Relaxed crystal structures

Cu2Be3O5 (I-4m2), relaxed in r2SCAN+U:
{"group": "I-4m2", "cell": {"a": 2.772, "c": 21.653}, "sites": [["Cu", "4e", 0, 0, 0.6038], ["Be", "2a", 0, 0, 0], ["Be", "4e", 0, 0, 0.2075], ["O", "4f", 0, 0.5, 0.0417], ["O", "4f", 0, 0.5, 0.1658], ["O", "2d", 0, 0.5, 0.75]]}
